Relaxed structures from a DFT study of atomic Br adsorbed on Si(100)-(2×1), with one H on each dimer atom

They can include metastable forms and reference structures, such as a clean host or a free molecule. Learned potentials proposed many of the starting structures, and made any amorphous part.

A slab (BrH24Si56, net moment 1 μB), relaxed in r2SCAN+rVV10 with the first 32 atoms held:
81
Lattice="10.8715 0 0 0 10.8715 0 0 0 27" pbc="T T F"
H 0.806 0.806 5.006
H 6.239 0.804 5
H 1.912 1.912 5.006
H 7.35 1.914 5
H 3.524 3.524 5.006
H 8.957 3.522 5
H 4.63 4.63 5.006
H 10.068 4.632 5
H 0.804 6.239 5
H 6.242 6.242 5.006
H 7.348 7.348 5.006
H 1.914 7.35 5
H 3.522 8.957 5
H 8.959 8.959 5.006
H 4.632 10.068 5
H 10.066 10.066 5.006
Si 0 0 5.928
Si 5.436 0 5.928
Si 2.718 2.718 5.928
Si 8.154 2.718 5.928
Si 0 5.436 5.928
Si 5.436 5.436 5.928
Si 2.718 8.154 5.928
Si 8.154 8.154 5.928
Si 4.077 1.359 7.287
Si 9.513 1.359 7.287
Si 1.359 4.077 7.287
Si 6.795 4.077 7.287
Si 4.077 6.795 7.287
Si 9.513 6.795 7.287
Si 1.359 9.513 7.287
Si 6.795 9.513 7.287
Si 8.129 0.025 8.644
Si 5.46 2.693 8.644
Si 10.869 2.735 8.644
Si 8.165 5.418 8.642
Si 2.691 5.463 8.646
Si 0.02 8.134 8.643
Si 5.419 8.157 8.644
Si 2.736 10.861 8.642
Si 4.076 4.078 9.915
Si 9.51 9.515 9.92
Si 1.383 1.376 9.955
Si 9.523 4.085 10.045
Si 6.778 6.771 9.955
Si 4.069 9.503 10.045
Si 6.794 1.36 10.086
Si 1.353 6.8 10.086
Si 0.001 0.006 11.237
Si 8.148 8.153 11.237
Si 2.756 2.75 11.286
Si 5.404 5.398 11.285
Si 8.184 2.736 11.446
Si 5.417 10.841 11.446
Si 10.841 5.447 11.467
Si 2.706 8.184 11.467
Si 9.586 1.3 12.711
Si 4.022 1.389 12.729
Si 1.384 4.018 12.718
Si 6.765 4.132 12.729
Si 4.135 6.769 12.718
Si 9.428 6.884 12.739
Si 6.853 9.439 12.711
Si 1.27 9.597 12.739
Si 10.326 8.699 13.947
Si 8.63 10.395 13.915
Si 2.207 0.509 13.957
Si 0.499 2.214 13.952
Si 5.513 2.64 14.005
Si 2.881 5.272 14.009
Si 7.644 5.947 13.957
Si 5.939 7.655 13.952
H 3.833 4.319 14.68
H 6.41 1.744 14.802
H 0.115 2.595 15.343
H 5.557 8.038 15.342
H 8.263 10.762 15.314
H 2.576 0.132 15.353
H 8.02 5.577 15.353
H 10.63 8.394 15.37
Br 1.821 6.333 15.678

A slab (BrH24Si56, net moment 1 μB), relaxed in r2SCAN+rVV10 with the first 32 atoms held:
81
Lattice="10.8715 0 0 0 10.8715 0 0 0 27" pbc="T T F"
H 0.806 0.806 5.006
H 6.239 0.804 5
H 1.912 1.912 5.006
H 7.35 1.914 5
H 3.524 3.524 5.006
H 8.957 3.522 5
H 4.63 4.63 5.006
H 10.068 4.632 5
H 0.804 6.239 5
H 6.242 6.242 5.006
H 7.348 7.348 5.006
H 1.914 7.35 5
H 3.522 8.957 5
H 8.959 8.959 5.006
H 4.632 10.068 5
H 10.066 10.066 5.006
Si 0 0 5.928
Si 5.436 0 5.928
Si 2.718 2.718 5.928
Si 8.154 2.718 5.928
Si 0 5.436 5.928
Si 5.436 5.436 5.928
Si 2.718 8.154 5.928
Si 8.154 8.154 5.928
Si 4.077 1.359 7.287
Si 9.513 1.359 7.287
Si 1.359 4.077 7.287
Si 6.795 4.077 7.287
Si 4.077 6.795 7.287
Si 9.513 6.795 7.287
Si 1.359 9.513 7.287
Si 6.795 9.513 7.287
Si 8.13 0.024 8.641
Si 5.458 2.695 8.644
Si 10.849 2.742 8.645
Si 8.177 5.413 8.645
Si 2.695 5.458 8.642
Si 0.024 8.132 8.644
Si 5.414 8.176 8.644
Si 2.742 10.848 8.644
Si 1.36 1.359 9.919
Si 4.079 4.08 9.919
Si 6.795 6.795 9.92
Si 9.508 9.51 9.915
Si 6.795 1.359 10.081
Si 9.513 4.078 10.086
Si 1.36 6.794 10.081
Si 4.078 9.512 10.084
Si 10.864 0.006 11.23
Si 2.713 2.722 11.236
Si 5.434 5.439 11.237
Si 8.153 8.154 11.235
Si 8.148 2.719 11.484
Si 0 5.441 11.485
Si 2.726 8.146 11.482
Si 5.445 10.864 11.483
Si 9.578 1.282 12.726
Si 4.025 1.442 12.717
Si 1.437 4.012 12.728
Si 6.717 4.155 12.726
Si 4.159 6.72 12.738
Si 9.438 6.875 12.726
Si 6.874 9.431 12.734
Si 1.273 9.569 12.708
Si 2.181 0.536 13.833
Si 0.488 2.229 13.938
Si 7.652 5.94 13.944
Si 4.931 3.232 13.954
Si 3.225 4.933 13.955
Si 5.95 7.643 13.959
Si 10.364 8.661 13.954
Si 8.661 10.364 13.953
H 0.14 2.575 15.346
H 5.309 2.84 15.342
H 2.844 5.306 15.348
H 8.035 5.556 15.334
H 10.757 8.283 15.341
H 8.284 10.746 15.345
H 5.589 8.011 15.356
H 2.704 10.622 15.501
Br 3.16 9.745 16.693

A slab (H24Si56), relaxed in r2SCAN+rVV10 with the first 32 atoms held:
80
Lattice="10.8715 0 0 0 10.8715 0 0 0 27" pbc="T T F"
H 0.806 0.806 5.006
H 6.239 0.804 5
H 1.912 1.912 5.006
H 7.35 1.914 5
H 3.524 3.524 5.006
H 8.957 3.522 5
H 4.63 4.63 5.006
H 10.068 4.632 5
H 0.804 6.239 5
H 6.242 6.242 5.006
H 7.348 7.348 5.006
H 1.914 7.35 5
H 3.522 8.957 5
H 8.959 8.959 5.006
H 4.632 10.068 5
H 10.066 10.066 5.006
Si 0 0 5.928
Si 5.436 0 5.928
Si 2.718 2.718 5.928
Si 8.154 2.718 5.928
Si 0 5.436 5.928
Si 5.436 5.436 5.928
Si 2.718 8.154 5.928
Si 8.154 8.154 5.928
Si 4.077 1.359 7.287
Si 9.513 1.359 7.287
Si 1.359 4.077 7.287
Si 6.795 4.077 7.287
Si 4.077 6.795 7.287
Si 9.513 6.795 7.287
Si 1.359 9.513 7.287
Si 6.795 9.513 7.287
Si 8.132 0.023 8.642
Si 5.46 2.694 8.639
Si 10.854 2.739 8.645
Si 8.173 5.415 8.646
Si 2.691 5.463 8.643
Si 0.023 8.131 8.643
Si 5.415 8.171 8.645
Si 2.739 10.852 8.646
Si 1.368 1.368 9.932
Si 4.079 4.076 9.907
Si 6.786 6.786 9.932
Si 9.512 9.513 9.917
Si 6.794 1.36 10.079
Si 9.521 4.082 10.077
Si 1.356 6.798 10.088
Si 4.072 9.505 10.077
Si 0 0.003 11.232
Si 2.722 2.751 11.246
Si 5.403 5.432 11.246
Si 8.151 8.154 11.232
Si 8.168 2.714 11.468
Si 0.005 5.431 11.488
Si 2.723 8.149 11.488
Si 5.44 10.858 11.468
Si 9.596 1.288 12.726
Si 3.976 1.404 12.701
Si 6.75 4.178 12.701
Si 9.436 6.874 12.723
Si 6.866 9.43 12.726
Si 1.28 9.589 12.723
Si 1.482 4.052 12.752
Si 4.102 6.673 12.752
Si 2.187 0.514 13.949
Si 0.51 2.247 13.932
Si 5.145 3.009 13.935
Si 7.64 5.967 13.949
Si 5.908 7.645 13.932
Si 10.361 8.665 13.944
Si 8.656 10.369 13.94
Si 2.852 5.303 14.263
H 4.059 4.096 14.489
H 2.586 0.142 15.339
H 0.129 2.598 15.333
H 5.594 2.561 15.285
H 8.012 5.568 15.339
H 5.556 8.026 15.333
H 10.74 8.286 15.337
H 8.277 10.748 15.334
